Relaxed structures from a DFT study of Al2O3 (R-3c); corundum-type structure, in uniaxial strain normal to (10-10)

They can include metastable forms, forms that only their symmetry keeps from distorting, and reference structures, such as a clean host or a free molecule. Many lattices were held, and may come from another functional.

The crystal (Al2O3), relaxed in r2SCAN with its uniaxial tensile strain held at 1.2% and no other strain:
{"group": "C2/c", "cell": {"a": 8.335, "b": 4.755, "c": 5.14, "beta": 122.63}, "sites": [["Al", "8f", 0.1026, 0.2504, 0.5561], ["O", "4e", 0, 0.4438, 0.75], ["O", "8f", 0.153, 0.0967, 0.2506]]}

The crystal (Al2O3), relaxed in r2SCAN with its uniaxial tensile strain held at 3% and no other strain:
{"group": "C2/c", "cell": {"a": 8.484, "b": 4.755, "c": 5.159, "beta": 122.97}, "sites": [["Al", "8f", 0.1038, 0.251, 0.5571], ["O", "4e", 0, 0.4441, 0.75], ["O", "8f", 0.1529, 0.0963, 0.2516]]}

The crystal (Al2O3), relaxed in r2SCAN with its uniaxial tensile strain held at 6% and no other strain:
{"group": "C2/c", "cell": {"a": 8.731, "b": 4.755, "c": 5.187, "beta": 123.45}, "sites": [["Al", "8f", 0.1058, 0.252, 0.0585], ["O", "4e", 0, 0.4455, 0.25], ["O", "8f", 0.1531, 0.0945, 0.7538]]}

The crystal (Al2O3), relaxed in r2SCAN with its uniaxial tensile strain held at 9% and no other strain:
{"group": "C2/c", "cell": {"a": 8.98, "b": 4.755, "c": 5.213, "beta": 123.88}, "sites": [["Al", "8f", 0.1081, 0.2531, 0.06], ["O", "4e", 0, 0.4478, 0.25], ["O", "8f", 0.1536, 0.0924, 0.7562]]}

The crystal (Al2O3), relaxed in r2SCAN with its uniaxial tensile strain held at 12% and no other strain:
{"group": "C2/c", "cell": {"a": 9.231, "b": 4.755, "c": 5.221, "beta": 124.05}, "sites": [["Al", "8f", 0.1128, 0.2559, 0.0626], ["O", "4e", 0, 0.4526, 0.25], ["O", "8f", 0.1562, 0.0867, 0.762]]}

The crystal (Al2O3), relaxed in r2SCAN with its uniaxial tensile strain held at 15% and no other strain:
{"group": "C2/c", "cell": {"a": 9.396, "b": 4.755, "c": 5.203, "beta": 123.01}, "sites": [["Al", "8f", 0.1197, 0.2393, 0.1723], ["O", "4e", 0, 0.0401, 0.75], ["O", "8f", 0.1613, 0.4226, 0.5515]]}

The crystal (Al2O3), relaxed in r2SCAN with its uniaxial tensile strain held at 18% and no other strain:
{"group": "C2/c", "cell": {"a": 9.514, "b": 4.755, "c": 5.179, "beta": 121.37}, "sites": [["Al", "8f", 0.1271, 0.2331, 0.1818], ["O", "4e", 0, 0.0299, 0.75], ["O", "8f", 0.168, 0.4354, 0.5519]]}

The crystal (Al2O3), relaxed in r2SCAN with its uniaxial tensile strain held at 13.38% and no other strain:
{"group": "C2/c", "cell": {"a": 9.339, "b": 4.755, "c": 5.212, "beta": 123.86}, "sites": [["Al", "8f", 0.1159, 0.242, 0.1668], ["O", "4e", 0, 0.0444, 0.75], ["O", "8f", 0.1584, 0.4174, 0.5508]]}

The crystal (Al2O3), relaxed in PBEsol with its uniaxial tensile strain held at 1.2% and no other strain:
{"group": "C2/c", "cell": {"a": 8.37, "b": 4.775, "c": 5.155, "beta": 122.68}, "sites": [["Al", "8f", 0.1028, 0.2504, 0.0569], ["O", "4e", 0, 0.4442, 0.25], ["O", "8f", 0.1528, 0.097, 0.7505]]}

The crystal (Al2O3), relaxed in PBEsol with its uniaxial tensile strain held at 3% and no other strain:
{"group": "C2/c", "cell": {"a": 8.519, "b": 4.775, "c": 5.175, "beta": 123.03}, "sites": [["Al", "8f", 0.104, 0.251, 0.0579], ["O", "4e", 0, 0.4443, 0.25], ["O", "8f", 0.1526, 0.0967, 0.7515]]}

The crystal (Al2O3), relaxed in PBEsol with its uniaxial tensile strain held at 6% and no other strain:
{"group": "C2/c", "cell": {"a": 8.768, "b": 4.775, "c": 5.204, "beta": 123.53}, "sites": [["Al", "8f", 0.1059, 0.2519, 0.0592], ["O", "4e", 0, 0.4455, 0.25], ["O", "8f", 0.1527, 0.0954, 0.7535]]}

The crystal (Al2O3), relaxed in PBEsol with its uniaxial tensile strain held at 9% and no other strain:
{"group": "C2/c", "cell": {"a": 9.017, "b": 4.775, "c": 5.232, "beta": 123.99}, "sites": [["Al", "8f", 0.1081, 0.253, 0.0605], ["O", "4e", 0, 0.4477, 0.25], ["O", "8f", 0.1532, 0.0931, 0.7561]]}

The crystal (Al2O3), relaxed in PBEsol with its uniaxial tensile strain held at 12% and no other strain:
{"group": "C2/c", "cell": {"a": 9.269, "b": 4.775, "c": 5.243, "beta": 124.21}, "sites": [["Al", "8f", 0.1123, 0.2554, 0.5629], ["O", "4e", 0, 0.4519, 0.75], ["O", "8f", 0.1555, 0.0881, 0.2611]]}

The crystal (Al2O3), relaxed in PBEsol with its uniaxial tensile strain held at 18% and no other strain:
{"group": "C2/c", "cell": {"a": 9.516, "b": 4.775, "c": 5.213, "beta": 121.39}, "sites": [["Al", "8f", 0.1258, 0.2345, 0.6797], ["O", "4e", 0, 0.032, 0.25], ["O", "8f", 0.1663, 0.4323, 0.0513]]}

The crystal (Al2O3), relaxed in PBEsol with its uniaxial tensile strain held at 16.5% and no other strain:
{"group": "C2/c", "cell": {"a": 9.463, "b": 4.775, "c": 5.22, "beta": 122.18}, "sites": [["Al", "8f", 0.1223, 0.2371, 0.6749], ["O", "4e", 0, 0.0369, 0.25], ["O", "8f", 0.1633, 0.4265, 0.051]]}

The crystal (Al2O3), relaxed in PBEsol with its uniaxial tensile strain held at 15.75% and no other strain:
{"group": "C2/c", "cell": {"a": 9.438, "b": 4.775, "c": 5.223, "beta": 122.57}, "sites": [["Al", "8f", 0.1209, 0.2385, 0.173], ["O", "4e", 0, 0.0391, 0.75], ["O", "8f", 0.1619, 0.4237, 0.5511]]}

The crystal (Al2O3), relaxed in PBEsol with its uniaxial tensile strain held at 14.4% and no other strain:
{"group": "C2/c", "cell": {"a": 9.384, "b": 4.775, "c": 5.235, "beta": 123.31}, "sites": [["Al", "8f", 0.1174, 0.2411, 0.1684], ["O", "4e", 0, 0.0429, 0.75], ["O", "8f", 0.1591, 0.4187, 0.5505]]}

The crystal (Al2O3), relaxed in PBEsol with its uniaxial tensile strain held at 15% and no other strain:
{"group": "C2/c", "cell": {"a": 9.408, "b": 4.775, "c": 5.229, "beta": 122.98}, "sites": [["Al", "8f", 0.1189, 0.24, 0.1703], ["O", "4e", 0, 0.0414, 0.75], ["O", "8f", 0.1603, 0.4209, 0.5505]]}

The crystal (Al2O3), relaxed in PBEsol with its uniaxial tensile strain held at 13.76% and no other strain:
{"group": "C2/c", "cell": {"a": 9.361, "b": 4.775, "c": 5.238, "beta": 123.65}, "sites": [["Al", "8f", 0.1158, 0.2423, 0.1661], ["O", "4e", 0, 0.0447, 0.75], ["O", "8f", 0.1579, 0.4165, 0.5502]]}

The crystal (Al2O3), relaxed in RPBE with its uniaxial tensile strain held at 1.2% and no other strain:
{"group": "C2/c", "cell": {"a": 8.481, "b": 4.838, "c": 5.23, "beta": 122.61}, "sites": [["Al", "8f", 0.1029, 0.2504, 0.057], ["O", "4e", 0, 0.4439, 0.25], ["O", "8f", 0.1531, 0.0965, 0.7506]]}

The crystal (Al2O3), relaxed in RPBE with its uniaxial tensile strain held at 3% and no other strain:
{"group": "C2/c", "cell": {"a": 8.632, "b": 4.838, "c": 5.248, "beta": 122.92}, "sites": [["Al", "8f", 0.1042, 0.251, 0.0579], ["O", "4e", 0, 0.4444, 0.25], ["O", "8f", 0.1531, 0.0959, 0.7517]]}

The crystal (Al2O3), relaxed in RPBE with its uniaxial tensile strain held at 6% and no other strain:
{"group": "C2/c", "cell": {"a": 8.884, "b": 4.838, "c": 5.274, "beta": 123.35}, "sites": [["Al", "8f", 0.1063, 0.252, 0.5592], ["O", "4e", 0, 0.4461, 0.75], ["O", "8f", 0.1534, 0.0938, 0.2541]]}

The crystal (Al2O3), relaxed in RPBE with its uniaxial tensile strain held at 9% and no other strain:
{"group": "C2/c", "cell": {"a": 9.137, "b": 4.838, "c": 5.294, "beta": 123.69}, "sites": [["Al", "8f", 0.1097, 0.2538, 0.0611], ["O", "4e", 0, 0.4501, 0.25], ["O", "8f", 0.1548, 0.0899, 0.7579]]}

The crystal (Al2O3), relaxed in RPBE with its uniaxial tensile strain held at 15% and no other strain:
{"group": "C2/c", "cell": {"a": 9.593, "b": 4.838, "c": 5.27, "beta": 122.88}, "sites": [["Al", "8f", 0.1224, 0.2373, 0.1757], ["O", "4e", 0, 0.0354, 0.75], ["O", "8f", 0.164, 0.4278, 0.5528]]}

The crystal (Al2O3), relaxed in RPBE with its uniaxial tensile strain held at 13.5% and no other strain:
{"group": "C2/c", "cell": {"a": 9.527, "b": 4.838, "c": 5.282, "beta": 123.61}, "sites": [["Al", "8f", 0.1188, 0.2404, 0.5668], ["O", "4e", 0, 0.0404, 0.75], ["O", "8f", 0.1607, 0.4218, 0.2692]]}

The crystal (Al2O3), relaxed in RPBE with its uniaxial tensile strain held at 12% and no other strain:
{"group": "C2/c", "cell": {"a": 9.395, "b": 4.838, "c": 5.29, "beta": 123.69}, "sites": [["Al", "8f", 0.1152, 0.2572, 0.0646], ["O", "4e", 0, 0.4558, 0.25], ["O", "8f", 0.1582, 0.083, 0.7646]]}
